Relaxed structures from a DFT study of Cu on Ga's site at the As core of the 30° Shockley partial in GaAs (F-43m)

They can include metastable forms and reference structures, such as a clean host or a free molecule. Learned potentials proposed many of the starting structures, and made any amorphous part.

The defect in the dipole's cell (As288CuGa287, charge -1, net moment 1 μB), relaxed in r2SCAN:
576
Lattice="21.4436 -19.6645 0.9696 20.3312 19.6645 -0.8532 0 0 16.0337" pbc="T T T"
As 12.493 9.406 -0.359
Ga 28.723 10.234 -0.289
As 17.195 6.133 -0.184
As 24.152 6.123 -0.152
Ga 19.515 6.94 -0.152
Ga 26.458 6.94 -0.206
As 19.487 9.392 -0.163
As 26.427 9.391 -0.21
Ga 14.827 10.215 -0.232
Ga 21.803 10.204 -0.158
As 14.854 12.676 -0.205
Ga 24.11 13.473 -0.15
As 21.913 2.851 -0.072
Ga 17.258 3.681 -0.119
Ga 24.217 3.671 -0.098
As 21.802 12.655 -0.122
Ga 17.186 13.487 -0.131
As 24.13 15.917 -0.074
Ga 15.207 0.416 0.045
Ga 22.023 0.398 0.044
As 17.251 15.943 -0.044
Ga 19.584 16.776 -0.017
As 12.965 -0.449 0.124
Ga 26.86 -2.859 0.237
Ga 12.977 -2.907 0.274
As 29.294 -6.939 0.404
As 31.642 -3.585 0.396
Ga 10.723 -6.282 0.467
Ga 31.622 -6.067 0.496
As 10.746 -3.874 0.472
As 8.39 -6.999 0.593
Ga 6.09 -2.908 0.69
Ga 33.999 -2.806 0.862
As 6.209 -0.485 0.921
Ga 3.975 0.403 1.001
As 41.225 -0.426 1.106
Ga 38.937 0.411 1.164
As 4.256 2.855 1.228
As 34.162 -0.363 1.281
Ga 6.641 3.607 1.363
As 6.654 6.097 1.399
Ga 34.49 3.75 1.507
As 34.527 6.193 1.536
Ga 8.985 6.921 1.568
Ga 11.328 10.253 1.619
As 9.494 -0.527 1.688
As 11.425 2.814 1.698
As 32.19 2.998 1.675
As 13.69 6.133 1.722
Ga 29.908 7.002 1.671
As 29.891 9.441 1.691
Ga 13.732 3.675 1.796
Ga 27.679 3.681 1.85
As 27.622 6.137 1.79
Ga 16.015 6.946 1.805
As 16.001 9.403 1.786
As 22.963 9.39 1.842
Ga 18.325 10.213 1.839
Ga 25.272 10.209 1.803
As 25.266 12.658 1.834
As 18.432 2.857 1.909
As 25.382 2.856 1.91
Ga 20.744 3.671 1.92
As 20.68 6.123 1.861
Ga 22.992 6.938 1.853
As 18.338 12.669 1.876
Ga 20.658 13.487 1.894
As 23.218 -0.421 2.047
As 30.042 -0.407 1.954
Ga 11.71 0.381 2.04
Ga 25.518 0.403 2.008
As 20.708 15.941 1.979
Ga 23.025 16.776 1.962
As 16.272 -0.413 2.107
Ga 18.569 0.408 2.066
As 18.735 -16.789 2.213
Ga 21.052 -15.964 2.185
As 21.042 -3.687 2.188
Ga 16.401 -2.865 2.21
Ga 23.354 -2.873 2.192
As 21.113 -13.507 2.257
Ga 16.501 -12.668 2.314
Ga 23.437 -12.696 2.273
As 16.503 -10.218 2.334
As 23.454 -10.236 2.295
Ga 18.813 -9.406 2.292
Ga 25.78 -9.422 2.34
As 18.789 -6.954 2.272
As 25.769 -6.963 2.309
Ga 14.152 -6.149 2.346
Ga 21.102 -6.141 2.258
As 14.108 -3.697 2.296
As 28.051 -3.679 2.285
Ga 30.372 -2.82 2.322
Ga 28.094 -6.137 2.38
Ga 9.525 -2.912 2.372
Ga 32.169 0.657 2.376
As 30.451 -10.262 2.488
Ga 11.874 -9.43 2.463
As 11.858 -6.989 2.489
As 32.792 -6.933 2.536
Ga 7.234 -6.172 2.611
As 7.241 -3.734 2.662
Cu 7.51 0.409 2.722
Ga 35.134 -6.149 2.758
As 35.189 -3.691 2.844
Ga 37.546 -2.889 2.939
As 2.838 -0.428 2.991
Ga 0.559 0.416 3.04
As 37.789 -0.436 3.15
Ga 35.507 0.368 3.246
As 7.845 2.709 3.35
As 35.618 2.858 3.461
Ga 10.135 3.596 3.615
As 10.177 6.083 3.6
Ga 33.38 6.995 3.56
Ga 31.084 3.85 3.69
As 31.05 6.265 3.678
Ga 12.495 6.939 3.701
As 12.498 9.413 3.651
Ga 28.735 10.235 3.715
As 14.922 2.857 3.843
As 28.841 2.863 3.841
As 17.189 6.126 3.826
Ga 26.465 6.952 3.799
As 19.49 9.394 3.844
As 26.433 9.403 3.796
Ga 14.828 10.225 3.777
Ga 21.807 10.212 3.85
As 14.847 12.687 3.807
As 21.917 2.853 3.933
Ga 17.247 3.67 3.893
Ga 24.219 3.672 3.908
As 24.16 6.126 3.854
Ga 19.51 6.938 3.858
As 21.817 12.668 3.885
Ga 17.179 13.491 3.883
Ga 24.13 13.496 3.853
As 24.184 15.951 3.932
Ga 22.058 0.402 4.041
Ga 28.912 0.382 3.979
As 17.232 15.946 3.977
Ga 19.561 16.776 3.997
As 19.764 -0.418 4.06
As 26.627 -0.422 4.056
Ga 15.036 0.411 4.075
As 22.195 -16.787 4.182
Ga 17.582 -15.964 4.234
Ga 24.536 -15.975 4.199
As 17.574 -3.689 4.211
As 24.531 -3.695 4.22
Ga 19.876 -2.87 4.182
As 12.711 -0.429 4.169
As 17.642 -13.505 4.3
As 24.595 -13.512 4.277
Ga 19.955 -12.687 4.268
Ga 26.931 -12.699 4.343
As 19.968 -10.229 4.293
Ga 15.349 -9.408 4.349
Ga 22.286 -9.416 4.293
As 15.326 -6.96 4.334
As 22.267 -6.96 4.272
Ga 17.63 -6.141 4.277
Ga 24.588 -6.149 4.297
Ga 12.922 -2.874 4.286
Ga 26.848 -2.867 4.254
As 13.049 -10.235 4.434
As 26.955 -10.232 4.358
As 29.299 -6.934 4.411
As 31.659 -3.582 4.4
Ga 29.287 -9.41 4.463
Ga 10.661 -6.113 4.471
Ga 31.629 -6.066 4.502
As 10.612 -3.633 4.462
As 8.38 -6.983 4.596
Ga 6.155 -2.823 4.702
As 6.412 -0.365 4.724
Ga 34.039 -2.843 4.855
Ga 32.255 0.652 4.861
Ga 4.105 0.4 4.969
As 41.152 -0.424 5.133
Ga 38.867 0.414 5.206
As 4.269 2.868 5.22
As 34.378 -0.429 5.277
Ga 6.638 3.673 5.255
As 6.653 6.138 5.383
Ga 34.512 3.755 5.486
As 34.536 6.196 5.543
As 32.228 2.977 5.638
Ga 8.991 6.931 5.56
Ga 11.329 10.259 5.627
As 11.385 2.795 5.71
As 13.678 6.115 5.735
Ga 29.903 7.011 5.708
As 29.889 9.448 5.709
Ga 13.716 3.65 5.816
Ga 27.671 3.685 5.828
As 27.618 6.141 5.797
Ga 16.007 6.936 5.814
As 15.997 9.396 5.791
As 22.961 9.389 5.849
Ga 18.324 10.208 5.846
Ga 25.27 10.204 5.811
As 25.257 12.653 5.846
As 30.242 -0.35 5.948
As 18.437 2.857 5.914
As 25.375 2.856 5.919
Ga 20.747 3.67 5.926
As 20.682 6.123 5.868
Ga 22.994 6.937 5.857
As 18.341 12.664 5.88
Ga 20.662 13.488 5.897
Ga 23.03 16.783 5.949
As 16.293 -0.419 6.048
Ga 18.586 0.407 6.036
Ga 25.481 0.402 6.047
As 20.714 15.942 5.977
As 23.192 -0.425 6.073
As 18.718 -16.787 6.225
Ga 21.039 -15.96 6.193
As 21.039 -3.689 6.202
Ga 16.403 -2.871 6.201
Ga 23.35 -2.876 6.204
Ga 11.608 0.389 6.248
As 21.107 -13.503 6.266
Ga 16.507 -12.665 6.319
Ga 23.432 -12.686 6.276
As 16.505 -10.216 6.345
As 23.455 -10.227 6.302
Ga 18.815 -9.406 6.303
Ga 25.782 -9.414 6.349
As 18.788 -6.954 6.285
As 25.778 -6.952 6.317
Ga 14.157 -6.156 6.338
Ga 21.1 -6.142 6.269
As 14.111 -3.705 6.269
As 28.075 -3.66 6.29
Ga 30.401 -2.783 6.32
Ga 11.874 -9.432 6.434
As 11.858 -6.99 6.421
Ga 28.105 -6.122 6.387
As 30.453 -10.256 6.495
As 32.789 -6.929 6.548
Ga 7.222 -6.186 6.619
Ga 9.518 -2.99 6.601
As 7.214 -3.744 6.688
Ga 35.129 -6.145 6.778
As 35.174 -3.686 6.881
As 2.854 -0.416 6.93
Ga 7.302 0.428 6.892
Ga 37.525 -2.876 6.961
Ga 0.574 0.421 7.003
As 9.492 -0.599 7.23
As 37.705 -0.417 7.206
Ga 35.411 0.446 7.337
As 7.756 2.843 7.31
As 35.601 2.905 7.483
Ga 10.141 3.595 7.631
As 10.155 6.079 7.608
Ga 33.373 6.999 7.565
Ga 31.086 3.731 7.675
As 31.071 6.184 7.675
Ga 12.486 6.932 7.708
As 12.494 9.407 7.658
Ga 28.721 10.236 7.722
As 28.814 2.887 7.839
As 17.196 6.133 7.833
Ga 26.457 6.94 7.81
As 26.426 9.391 7.805
Ga 14.828 10.215 7.784
As 14.854 12.677 7.813
Ga 28.999 0.442 7.913
As 21.913 2.85 7.944
As 14.948 2.853 7.85
Ga 17.259 3.681 7.898
Ga 24.217 3.67 7.918
As 24.152 6.123 7.864
Ga 19.515 6.941 7.866
As 19.489 9.395 7.853
Ga 21.805 10.209 7.859
As 21.805 12.662 7.894
Ga 17.186 13.488 7.886
Ga 24.115 13.482 7.864
As 24.137 15.934 7.939
As 26.699 -0.41 8.033
As 17.249 15.944 7.973
Ga 19.581 16.778 8
As 12.959 -0.454 8.137
As 19.721 -0.418 8.076
Ga 15.205 0.413 8.06
Ga 22.023 0.397 8.06
As 22.198 -16.783 8.18
Ga 24.535 -15.96 8.185
As 17.558 -3.686 8.22
As 24.541 -3.688 8.226
Ga 19.863 -2.869 8.191
Ga 17.582 -15.958 8.25
As 17.641 -13.5 8.312
As 24.594 -13.503 8.279
Ga 19.955 -12.685 8.279
Ga 26.93 -12.698 8.345
As 19.972 -10.228 8.303
Ga 22.289 -9.414 8.303
As 15.311 -6.958 8.344
As 22.273 -6.958 8.28
Ga 17.618 -6.139 8.286
Ga 24.594 -6.144 8.305
Ga 12.981 -2.913 8.29
Ga 26.86 -2.859 8.254
As 13.028 -10.216 8.439
As 26.954 -10.232 8.367
Ga 15.338 -9.409 8.357
As 29.295 -6.935 8.421
As 31.643 -3.583 8.413
Ga 29.286 -9.41 8.472
Ga 10.727 -6.295 8.474
Ga 31.623 -6.065 8.514
As 10.75 -3.887 8.471
As 8.387 -6.994 8.598
Ga 6.1 -2.89 8.723
Ga 34 -2.805 8.88
As 6.138 -0.419 8.867
Ga 3.899 0.437 8.994
As 41.216 -0.424 9.125
Ga 38.931 0.412 9.184
As 4.223 2.881 9.233
As 34.165 -0.363 9.3
Ga 6.589 3.678 9.301
As 6.64 6.139 9.4
Ga 34.491 3.751 9.525
As 34.527 6.194 9.553
Ga 8.985 6.926 9.577
Ga 11.328 10.254 9.636
As 11.427 2.811 9.701
As 32.191 2.998 9.693
As 13.689 6.13 9.738
Ga 29.908 7 9.685
As 29.891 9.439 9.702
As 9.573 -0.614 9.761
Ga 13.741 3.673 9.814
As 27.622 6.136 9.805
Ga 16.016 6.945 9.822
As 16 9.402 9.802
Ga 25.271 10.205 9.819
As 25.263 12.654 9.849
As 18.434 2.856 9.926
As 25.382 2.855 9.926
Ga 20.745 3.67 9.936
Ga 27.679 3.68 9.866
As 20.68 6.122 9.878
Ga 22.992 6.937 9.869
As 22.962 9.389 9.859
Ga 18.325 10.213 9.855
As 18.339 12.669 9.892
Ga 20.659 13.487 9.911
As 30.043 -0.406 9.971
Ga 25.518 0.402 10.025
As 20.709 15.942 9.995
Ga 23.027 16.773 9.975
As 16.276 -0.416 10.119
As 23.218 -0.423 10.063
Ga 11.76 0.395 10.074
Ga 18.573 0.407 10.08
As 18.732 -16.788 10.23
Ga 21.048 -15.96 10.199
As 21.042 -3.689 10.205
Ga 16.406 -2.868 10.225
Ga 23.355 -2.874 10.209
As 21.11 -13.504 10.275
Ga 16.501 -12.668 10.331
Ga 23.433 -12.69 10.288
As 23.453 -10.232 10.313
Ga 18.814 -9.407 10.309
As 18.789 -6.954 10.288
As 25.769 -6.96 10.328
Ga 21.102 -6.142 10.275
As 14.114 -3.703 10.309
As 28.052 -3.678 10.303
Ga 30.372 -2.819 10.339
As 16.503 -10.218 10.35
Ga 25.779 -9.418 10.359
Ga 14.155 -6.156 10.36
Ga 28.094 -6.135 10.398
Ga 9.553 -3.003 10.405
Ga 32.171 0.657 10.395
As 30.45 -10.259 10.505
Ga 11.876 -9.437 10.476
As 11.861 -6.996 10.498
As 32.793 -6.933 10.554
Ga 7.234 -6.194 10.623
As 7.248 -3.752 10.673
Ga 35.134 -6.149 10.775
Ga 7.487 0.412 10.76
As 35.19 -3.69 10.862
Ga 37.546 -2.888 10.957
As 2.829 -0.428 11.004
Ga 0.549 0.417 11.06
As 37.791 -0.435 11.172
Ga 35.509 0.369 11.267
As 7.799 2.822 11.299
As 35.619 2.859 11.48
Ga 10.173 3.581 11.633
As 10.165 6.07 11.615
Ga 33.379 6.995 11.578
Ga 31.084 3.851 11.707
As 31.05 6.267 11.694
Ga 12.492 6.929 11.718
As 12.494 9.406 11.668
Ga 28.737 10.225 11.728
As 17.19 6.125 11.843
Ga 26.465 6.95 11.815
As 26.432 9.399 11.812
Ga 14.825 10.22 11.794
As 14.846 12.684 11.824
As 14.928 2.854 11.861
As 21.918 2.852 11.95
As 28.841 2.864 11.858
Ga 17.252 3.67 11.91
Ga 24.219 3.67 11.925
As 24.16 6.124 11.87
Ga 19.511 6.938 11.875
As 19.489 9.393 11.861
Ga 21.807 10.21 11.867
As 21.816 12.665 11.902
Ga 17.179 13.489 11.9
Ga 24.131 13.486 11.873
As 24.181 15.942 11.946
Ga 28.912 0.382 11.996
As 17.234 15.945 11.993
Ga 19.564 16.774 12.015
As 19.765 -0.419 12.076
As 26.626 -0.422 12.074
Ga 15.056 0.409 12.093
Ga 22.059 0.401 12.057
As 22.189 -16.785 12.199
Ga 24.523 -15.961 12.216
As 17.576 -3.69 12.228
As 24.531 -3.695 12.238
Ga 19.877 -2.871 12.199
As 12.737 -0.436 12.192
Ga 17.583 -15.964 12.253
As 17.643 -13.504 12.319
As 24.59 -13.504 12.297
Ga 19.956 -12.687 12.288
As 19.968 -10.229 12.312
Ga 22.287 -9.417 12.314
As 22.267 -6.961 12.291
Ga 24.588 -6.15 12.317
Ga 17.63 -6.142 12.294
Ga 12.939 -2.885 12.303
Ga 26.848 -2.867 12.271
Ga 26.924 -12.696 12.366
As 26.954 -10.231 12.378
Ga 15.349 -9.409 12.366
As 15.326 -6.961 12.352
As 29.299 -6.935 12.429
As 31.659 -3.582 12.418
As 13.048 -10.234 12.452
Ga 29.287 -9.41 12.482
Ga 10.672 -6.141 12.491
Ga 31.629 -6.066 12.519
As 10.637 -3.667 12.493
As 8.386 -6.996 12.609
Ga 6.169 -2.901 12.73
As 6.413 -0.443 12.831
Ga 34.04 -2.843 12.873
Ga 32.255 0.653 12.878
Ga 4.094 0.404 12.966
As 41.162 -0.426 13.159
Ga 38.873 0.414 13.229
As 4.258 2.863 13.234
As 34.377 -0.429 13.295
Ga 6.612 3.657 13.317
As 6.653 6.124 13.4
Ga 34.512 3.756 13.504
As 34.535 6.197 13.561
Ga 8.991 6.922 13.585
Ga 11.327 10.255 13.644
As 11.389 2.788 13.734
As 32.228 2.979 13.655
Ga 29.903 7.011 13.726
As 29.888 9.447 13.728
Ga 13.721 3.65 13.831
Ga 27.67 3.686 13.845
As 13.678 6.115 13.752
As 27.617 6.141 13.815
Ga 16.007 6.936 13.831
As 15.997 9.395 13.808
Ga 25.269 10.199 13.829
As 18.438 2.857 13.932
As 25.375 2.856 13.936
Ga 20.748 3.67 13.943
As 20.682 6.122 13.885
Ga 22.993 6.934 13.874
As 22.96 9.385 13.867
Ga 18.324 10.207 13.862
As 25.258 12.645 13.865
As 18.342 12.664 13.897
Ga 20.663 13.486 13.915
As 30.242 -0.35 13.965
As 20.718 15.941 13.993
Ga 23.038 16.777 13.971
As 16.301 -0.42 14.07
As 23.191 -0.424 14.091
Ga 18.591 0.407 14.054
Ga 25.481 0.402 14.064
As 18.723 -16.787 14.245
Ga 21.044 -15.962 14.217
As 21.039 -3.689 14.22
Ga 16.407 -2.871 14.22
Ga 23.35 -2.875 14.221
As 21.108 -13.505 14.287
Ga 16.506 -12.665 14.338
Ga 23.433 -12.689 14.304
As 23.455 -10.23 14.323
Ga 18.814 -9.406 14.321
As 18.787 -6.953 14.303
As 25.778 -6.957 14.337
Ga 21.1 -6.142 14.288
As 14.116 -3.706 14.292
As 28.075 -3.66 14.307
Ga 30.4 -2.783 14.337
Ga 11.626 0.379 14.26
As 16.504 -10.215 14.364
Ga 25.784 -9.42 14.373
Ga 14.158 -6.157 14.357
Ga 28.105 -6.123 14.405
As 30.452 -10.263 14.512
Ga 11.874 -9.433 14.457
As 11.86 -6.992 14.45
As 32.789 -6.932 14.565
Ga 7.231 -6.216 14.639
Ga 9.527 -3.01 14.616
As 7.23 -3.786 14.713
Ga 35.129 -6.147 14.795
As 35.175 -3.687 14.897
Ga 37.527 -2.878 14.978
As 2.897 -0.426 14.956
Ga 0.603 0.413 15.026
Ga 7.342 0.397 14.988
As 9.53 -0.622 15.21
As 37.706 -0.418 15.224
As 7.763 2.822 15.342
Ga 35.412 0.446 15.354
As 35.602 2.904 15.5
As 10.155 6.072 15.629
Ga 33.372 7 15.584
Ga 10.15 3.584 15.665
Ga 31.086 3.732 15.693
As 31.07 6.185 15.694
Ga 12.484 6.93 15.727
Ga 28.999 0.442 15.929
As 14.947 2.856 15.869
As 28.814 2.887 15.856
As 26.699 -0.41 16.05
As 19.722 -0.416 16.096
As 22.208 -16.79 16.202
Ga 24.549 -15.978 16.229
As 17.558 -3.684 16.24
As 24.541 -3.687 16.243
Ga 19.863 -2.868 16.209
Ga 17.584 -15.959 16.269
As 17.641 -13.501 16.33
As 24.6 -13.517 16.301
Ga 19.955 -12.686 16.298
As 19.971 -10.228 16.32
Ga 22.289 -9.415 16.322
As 22.273 -6.958 16.298
Ga 17.617 -6.138 16.304
Ga 24.594 -6.144 16.322
Ga 26.94 -12.725 16.382
As 26.959 -10.25 16.388
Ga 15.337 -9.407 16.376
As 15.31 -6.956 16.364
As 13.027 -10.215 16.461
Ga 29.286 -9.416 16.49
